Relaxed structures: P63mc PbI2(0001) [4H polytype] on P63/mmc GaS(0001)

4 cells of PbI2(0001) on 7 of GaS(0001), with [2-1-10] along [5-4-10]; the film is strained by +3.6% and +3.6% in the plane and −4.1% along its normal. The learned potential PET-MAD placed the film on the substrate, for up to three pairs of terminations. DFT then relaxed up to 6 Å on each side of the interface, with the rest of the substrate held and the rest of the film rigid, and the same atoms of each slab alone.

The interface (42 Ga, 32 I, 16 Pb and 42 S atoms), relaxed in r2SCAN+rVV10:
132
Lattice="-1.7892 9.2969 0 -7.1568 -6.198 0 0 0 61.44" pbc="T T F"
S -7.157 -4.129 6.924
S -5.368 -1.03 6.924
S -1.789 -1.03 6.924
S -7.157 2.069 6.924
S -3.578 2.069 6.924
S -5.367 5.168 6.924
S -1.789 5.168 6.924
Ga -7.157 -2.063 8.004
Ga -3.579 -2.063 8.004
Ga -5.368 1.036 8.004
Ga -1.789 1.036 8.004
Ga -7.157 4.135 8.004
Ga -3.579 4.135 8.004
Ga -1.789 7.234 8.004
Ga -7.155 -2.067 10.45
Ga -3.576 -2.066 10.45
Ga -5.366 1.032 10.45
Ga -1.787 1.032 10.45
Ga -7.155 4.131 10.45
Ga -3.576 4.131 10.45
Ga -1.787 7.23 10.45
S -7.157 -4.132 11.526
S -5.368 -1.033 11.526
S -1.789 -1.033 11.526
S -7.157 2.066 11.526
S -3.578 2.066 11.526
S -5.368 5.165 11.526
S -1.789 5.165 11.526
S -7.157 -2.066 14.677
S -3.578 -2.066 14.677
S -5.368 1.033 14.677
S -1.789 1.033 14.677
S -7.157 4.132 14.677
S -3.578 4.132 14.677
S -1.789 7.231 14.677
Ga -7.157 -4.132 15.751
Ga -5.368 -1.033 15.751
Ga -1.789 -1.033 15.751
Ga -7.157 2.066 15.751
Ga -3.578 2.066 15.751
Ga -5.368 5.165 15.751
Ga -1.789 5.165 15.751
Ga -7.157 -4.132 18.188
Ga -5.368 -1.033 18.188
Ga -1.789 -1.033 18.188
Ga -7.157 2.066 18.188
Ga -3.578 2.066 18.188
Ga -5.368 5.165 18.188
Ga -1.789 5.165 18.188
S -7.157 -2.066 19.261
S -3.578 -2.066 19.261
S -5.368 1.033 19.261
S -1.789 1.033 19.261
S -7.157 4.132 19.261
S -3.578 4.132 19.261
S -1.789 7.231 19.261
S -7.157 -4.132 22.413
S -5.368 -1.033 22.413
S -1.789 -1.033 22.413
S -7.157 2.066 22.413
S -3.578 2.066 22.413
S -5.368 5.165 22.413
S -1.789 5.165 22.413
Ga -7.155 -2.066 23.488
Ga -3.579 -2.064 23.489
Ga -5.369 1.032 23.489
Ga -1.787 1.032 23.486
Ga -7.159 4.13 23.485
Ga -3.578 4.132 23.474
Ga -1.79 7.234 23.486
Ga -7.152 -2.066 25.929
Ga -3.582 -2.065 25.929
Ga -5.367 1.027 25.93
Ga -1.78 1.03 25.924
Ga -7.164 4.124 25.922
Ga -3.577 4.131 25.898
Ga -1.79 7.24 25.924
S -7.154 -4.13 27.007
S -5.368 -1.035 27.018
S -1.793 -1.035 27.006
S -7.153 2.062 27.007
S -3.569 2.073 26.976
S -5.365 5.151 26.974
S -1.799 5.169 26.974
I -3.615 -3.071 30.565
I -8.038 -1.602 30.567
I -0.031 -0.022 30.554
I -4.55 1.497 30.563
Pb -2.719 -0.535 32.348
Pb -7.194 1.002 32.349
Pb -3.612 4.106 32.321
Pb -6.287 -3.641 32.351
I -5.399 -1.058 34.129
I -1.827 2.07 34.117
I -6.266 3.573 34.119
I -2.743 6.667 34.117
I -3.611 -3.125 37.353
I -0.033 -0.026 37.353
I -4.506 1.524 37.353
I -0.927 4.623 37.353
Pb -5.403 -1.058 39.139
Pb -1.825 2.041 39.139
Pb -6.298 3.59 39.139
Pb -2.719 6.689 39.139
I -6.296 -3.642 40.923
I -2.718 -0.543 40.923
I -7.191 1.006 40.923
I -3.613 4.105 40.923
I -3.61 -3.126 44.127
I -0.032 -0.027 44.127
I -4.505 1.523 44.127
I -0.926 4.622 44.127
Pb -6.296 -3.641 45.912
Pb -2.718 -0.542 45.912
Pb -7.191 1.007 45.912
Pb -3.612 4.106 45.912
I -5.401 -1.06 47.696
I -1.822 2.039 47.696
I -6.295 3.588 47.696
I -2.717 6.687 47.696
I -3.611 -3.126 50.938
I -0.033 -0.027 50.938
I -4.506 1.523 50.938
I -0.927 4.622 50.938
Pb -5.4 -1.06 52.719
Pb -1.821 2.039 52.719
Pb -6.294 3.589 52.719
Pb -2.716 6.688 52.719
I -6.295 -3.644 54.511
I -2.716 -0.545 54.511
I -7.189 1.005 54.511
I -3.611 4.104 54.511

The strained slab of P63mc PbI2(0001) [4H polytype] alone (32 I and 16 Pb atoms), relaxed in r2SCAN+rVV10:
48
Lattice="-1.7892 9.2969 0 -7.1568 -6.198 0 0 0 38.4" pbc="T T F"
I -4.507 1.515 7.209
I -0.93 4.615 7.21
I -5.402 6.163 7.21
I -1.823 9.262 7.21
Pb -6.295 -3.649 9.002
Pb -2.715 -0.55 9.001
Pb -7.188 1 9.002
Pb -3.611 4.1 9.001
I -5.399 -1.065 10.783
I -1.824 2.034 10.781
I -6.295 3.584 10.784
I -2.716 6.682 10.783
I -4.508 1.515 14.033
I -0.93 4.614 14.033
I -5.402 6.163 14.033
I -1.824 9.262 14.033
Pb -5.405 -1.067 15.819
Pb -1.827 2.032 15.819
Pb -6.3 3.581 15.819
Pb -2.721 6.68 15.819
I -6.298 -3.651 17.602
I -2.72 -0.552 17.602
I -7.193 0.997 17.602
I -3.615 4.096 17.602
I -4.507 1.514 20.807
I -0.928 4.613 20.807
I -5.401 6.162 20.807
I -1.823 9.261 20.807
Pb -6.298 -3.65 22.592
Pb -2.72 -0.551 22.592
Pb -7.193 0.998 22.592
Pb -3.614 4.097 22.592
I -5.403 -1.069 24.375
I -1.824 2.03 24.375
I -6.297 3.579 24.375
I -2.719 6.678 24.375
I -4.508 1.514 27.617
I -0.929 4.613 27.617
I -5.402 6.162 27.617
I -1.824 9.261 27.617
Pb -5.402 -1.069 29.399
Pb -1.823 2.03 29.399
Pb -6.296 3.58 29.399
Pb -2.718 6.679 29.399
I -6.297 -3.652 31.191
I -2.718 -0.553 31.191
I -7.191 0.996 31.191
I -3.613 4.095 31.191
